Relaxed crystal structures

Ca2Y2O5 (I4/mmm), relaxed in r2SCAN:
{"group": "I4/mmm", "cell": {"a": 4.18, "c": 18.598}, "sites": [["Ca", "4e", 0, 0, 0.2952], ["Y", "4e", 0, 0, 0.1096], ["O", "2a", 0, 0, 0], ["O", "8g", 0, 0.5, 0.1616]]}

Ca2Y2O5 (Cmcm), relaxed in r2SCAN:
{"group": "Cmcm", "cell": {"a": 3.291, "b": 11.106, "c": 13.931}, "sites": [["Ca", "4a", 0, 0, 0], ["Ca", "4c", 0, 0.5148, 0.25], ["Y", "8f", 0, 0.2644, 0.1143], ["O", "4c", 0, 0.1615, 0.25], ["O", "8f", 0, 0.3535, 0.5449], ["O", "8f", 0, 0.102, 0.6446]]}

Ca2Y2O5 (P-3), relaxed in r2SCAN:
{"group": "P-3", "cell": {"a": 5.831, "c": 13.322}, "sites": [["Y", "2d", "1/3", "2/3", 0.964], ["Y", "2d", "1/3", "2/3", 0.2013], ["Y", "2c", 0, 0, 0.1749], ["Ca", "6g", 0.3399, 0.0153, 0.3955], ["O", "6g", 0.3237, 0.9615, 0.0931], ["O", "6g", 0.6756, 0.9699, 0.2925], ["O", "1b", 0, 0, 0.5], ["O", "2d", "1/3", "2/3", 0.4992]]}

Ca2Y2O5 (Pbam), relaxed in r2SCAN:
{"group": "Pbam", "cell": {"a": 11.076, "b": 13.953, "c": 3.304}, "sites": [["Ca", "2a", 0, 0, 0], ["Ca", "2d", 0, 0.5, 0.5], ["Ca", "4g", 0.2544, 0.3776, 0], ["Y", "4g", -0.0168, 0.2816, 0], ["Y", "4h", 0.2295, 0.1184, 0.5], ["O", "4h", 0.8506, 0.0281, 0.5], ["O", "4g", 0.3697, 0.0713, 0], ["O", "4h", 0.3505, 0.2556, 0.5], ["O", "4g", 0.102, 0.1534, 0], ["O", "4h", 0.0947, 0.3526, 0.5]]}

Ca2Y2O5 (C2/m), relaxed in r2SCAN:
{"group": "C2/m", "cell": {"a": 11.509, "b": 3.395, "c": 8.434, "beta": 123.74}, "sites": [["Y", "4i", 0.2242, 0, 0.8065], ["Ca", "4i", 0.4122, 0, 0.6207], ["O", "2c", 0, 0, 0.5], ["O", "4i", 0.2056, 0, 0.3102], ["O", "4i", 0.6334, 0, 0.8771]]}

Ca2Y2O5 (P-1), relaxed in r2SCAN:
{"group": "P-1", "cell": {"a": 5.84, "b": 8.976, "c": 5.914, "alpha": 100.85, "beta": 101.58, "gamma": 108.99}, "sites": [["Ca", "1a", 0, 0, 0], ["Ca", "1g", 0, 0.5, 0.5], ["Ca", "2i", 0.4004, 0.392, 0.202], ["Y", "2i", 0.6342, 0.0948, 0.3122], ["Y", "2i", 0.7913, 0.3004, 0.8894], ["O", "2i", 0.7492, 0.0582, 0.6753], ["O", "2i", 0.4216, 0.1443, 0.9775], ["O", "2i", 0.9838, 0.2475, 0.2174], ["O", "2i", 0.632, 0.3449, 0.5357], ["O", "2i", 0.1968, 0.4686, 0.8811]]}

Ca2Y2O5 (P-1), relaxed in r2SCAN:
{"group": "P-1", "cell": {"a": 5.98, "b": 6.777, "c": 7.419, "alpha": 102.28, "beta": 81.81, "gamma": 74.04}, "sites": [["Y", "1a", 0, 0, 0], ["Y", "1c", 0, 0.5, 0], ["Y", "2i", 0.2091, 0.1008, 0.5863], ["Ca", "2i", 0.5859, 0.2837, 0.8247], ["Ca", "2i", 0.7873, 0.4069, 0.4123], ["O", "2i", 0.0676, 0.0428, 0.3042], ["O", "2i", 0.2517, 0.1671, 0.8852], ["O", "2i", 0.5128, 0.2394, 0.5292], ["O", "2i", 0.7336, 0.3482, 0.0929], ["O", "2i", 0.9374, 0.42, 0.6898]]}

Ca2Y2O5 (C2/m), relaxed in r2SCAN:
{"group": "C2/m", "cell": {"a": 5.895, "b": 16.867, "c": 5.926, "beta": 109.9}, "sites": [["Ca", "2a", 0, 0, 0], ["Ca", "2d", 0, 0.5, 0.5], ["Ca", "4g", 0, 0.3873, 0], ["Y", "4h", 0, 0.1002, 0.5], ["Y", "4h", 0, 0.298, 0.5], ["O", "4i", 0.2338, 0, 0.747], ["O", "8j", 0.2367, 0.4023, 0.7256], ["O", "8j", 0.245, 0.1927, 0.6971]]}

Ca2Y2O5 (R-3m), relaxed in r2SCAN:
{"group": "R-3m", "cell": {"a": 3.555, "c": 34.193}, "sites": [["Y", "6c", 0, 0, 0.1222], ["Ca", "6c", 0, 0, 0.294], ["O", "3a", 0, 0, 0], ["O", "6c", 0, 0, 0.192], ["O", "6c", 0, 0, 0.4114]]}

Ca2Y2O5 (C2/m), relaxed in r2SCAN:
{"group": "C2/m", "cell": {"a": 17.669, "b": 3.472, "c": 8.538, "beta": 98.55}, "sites": [["Y", "4i", 0.0577, 0, 0.2507], ["Y", "4i", 0.5973, 0, 0.6247], ["Ca", "4i", 0.1679, 0, 0.9724], ["Ca", "4i", 0.7267, 0, 0.3283], ["O", "4i", 0.5343, 0, 0.3822], ["O", "4i", 0.0713, 0, 0.7722], ["O", "4i", 0.6205, 0, 0.1281], ["O", "4i", 0.1639, 0, 0.4755], ["O", "4i", 0.7187, 0, 0.8139]]}

Ca2Y2O5 (P21/m), relaxed in r2SCAN:
{"group": "P2_1/m", "cell": {"a": 26.009, "b": 3.354, "c": 11.502, "beta": 89.06}, "sites": [["Y", "2e", 0.0277, 0.75, 0.8846], ["Y", "2e", 0.0331, 0.75, 0.3873], ["Y", "2e", 0.2165, 0.75, 0.6047], ["Y", "2e", 0.161, 0.25, 0.3772], ["Y", "2e", 0.2236, 0.75, 0.1032], ["Y", "2e", 0.1573, 0.25, 0.8833], ["Y", "2e", 0.3564, 0.25, 0.082], ["Y", "2e", 0.3599, 0.75, 0.5812], ["Ca", "2e", 0.0956, 0.25, 0.6423], ["Ca", "2e", 0.0929, 0.75, 0.1412], ["Ca", "2e", 0.2841, 0.25, 0.8272], ["Ca", "2e", 0.2815, 0.75, 0.3506], ["Ca", "2e", 0.4152, 0.25, 0.3439], ["Ca", "2e", 0.4137, 0.75, 0.845], ["Ca", "2e", 0.4745, 0.25, 0.6154], ["Ca", "2e", 0.4735, 0.75, 0.1143], ["O", "2e", 0.0525, 0.25, 0.0162], ["O", "2e", 0.0014, 0.75, 0.2109], ["O", "2e", 0.0274, 0.75, 0.5837], ["O", "2e", 0.0824, 0.25, 0.3047], ["O", "2e", 0.1069, 0.75, 0.8108], ["O", "2e", 0.2364, 0.25, 0.4701], ["O", "2e", 0.1349, 0.75, 0.5092], ["O", "2e", 0.1946, 0.75, 0.2819], ["O", "2e", 0.1862, 0.25, 0.7032], ["O", "2e", 0.2187, 0.75, 0.909], ["O", "2e", 0.1631, 0.25, 0.0799], ["O", "2e", 0.2791, 0.25, 0.1683], ["O", "2e", 0.2917, 0.75, 0.6918], ["O", "2e", 0.337, 0.75, 0.9571], ["O", "2e", 0.3428, 0.25, 0.4523], ["O", "2e", 0.3901, 0.75, 0.1998], ["O", "2e", 0.3935, 0.25, 0.7013], ["O", "2e", 0.4419, 0.25, 0.9817], ["O", "2e", 0.444, 0.75, 0.4815], ["O", "2e", 0.5004, 0.75, 0.7522]]}

Ca2Y2O5 (P-3m1), relaxed in r2SCAN:
{"group": "P-3m1", "cell": {"a": 3.555, "c": 68.43}, "sites": [["Y", "2d", "1/3", "2/3", 0.0218], ["Y", "2d", "2/3", "1/3", 0.0662], ["Y", "2d", "1/3", "2/3", 0.1099], ["Y", "2d", "2/3", "1/3", 0.1543], ["Y", "2d", "1/3", "2/3", 0.1979], ["Y", "2d", "2/3", "1/3", 0.2424], ["Ca", "2d", "1/3", "2/3", 0.2837], ["Ca", "2c", 0, 0, 0.3231], ["Ca", "2d", "2/3", "1/3", 0.3624], ["Ca", "2d", "1/3", "2/3", 0.4017], ["Ca", "2c", 0, 0, 0.441], ["Ca", "2d", "2/3", "1/3", 0.4803], ["O", "1a", 0, 0, 0], ["O", "2d", "2/3", "1/3", 0.0314], ["O", "2d", "1/3", "2/3", 0.0566], ["O", "2c", 0, 0, 0.0881], ["O", "2d", "2/3", "1/3", 0.1195], ["O", "2d", "1/3", "2/3", 0.1447], ["O", "2c", 0, 0, 0.1761], ["O", "2d", "2/3", "1/3", 0.2075], ["O", "2d", "1/3", "2/3", 0.2328], ["O", "2c", 0, 0, 0.2644], ["O", "2d", "2/3", "1/3", 0.3034], ["O", "2d", "1/3", "2/3", 0.3427], ["O", "2c", 0, 0, 0.382], ["O", "2d", "2/3", "1/3", 0.4214], ["O", "2d", "1/3", "2/3", 0.4607], ["O", "1b", 0, 0, 0.5]]}

Ca2Y2O5 (Pnma), relaxed in r2SCAN:
{"group": "Pnma", "cell": {"a": 11.134, "b": 3.28, "c": 13.709}, "sites": [["Y", "4c", 0.7715, 0.25, 0.776], ["Y", "4c", 1.001, 0.25, 0.6161], ["Ca", "4c", 0.022, 0.75, 0.8777], ["Ca", "4c", 0.2449, 0.25, 1.0018], ["O", "4c", 0.8774, 0.25, 0.9297], ["O", "4c", 0.9042, 0.75, 0.7316], ["O", "4c", 0.6506, 0.75, 0.8465], ["O", "4c", 0.4022, 0.75, 0.971], ["O", "4c", 0.159, 0.25, 0.8525]]}

Ca2Y2O5 (P21/m), relaxed in r2SCAN:
{"group": "P2_1/m", "cell": {"a": 11.314, "b": 3.442, "c": 13.96, "beta": 112.14}, "sites": [["Ca", "2e", 0.0832, 0.25, 0.4379], ["Ca", "2e", 0.4062, 0.25, 0.5455], ["Ca", "2e", 0.7431, 0.25, 0.6754], ["Ca", "2e", 0.7695, 0.25, 0.3373], ["Y", "2e", 0.074, 0.25, 0.8035], ["Y", "2e", 0.1368, 0.25, 0.0824], ["Y", "2e", 0.4601, 0.25, 0.2248], ["Y", "2e", 0.6468, 0.25, 0.0261], ["O", "2e", 0.073, 0.25, 0.6111], ["O", "2e", 0.0971, 0.25, 0.2702], ["O", "2e", 0.2273, 0.25, 0.9706], ["O", "2e", 0.4014, 0.25, 0.7065], ["O", "2e", 0.4259, 0.25, 0.3829], ["O", "2e", 0.4832, 0.25, 0.0768], ["O", "2e", 0.6954, 0.25, 0.8295], ["O", "2e", 0.752, 0.25, 0.5085], ["O", "2e", 0.8008, 0.25, 0.19], ["O", "2e", 0.978, 0.25, 0.9178]]}
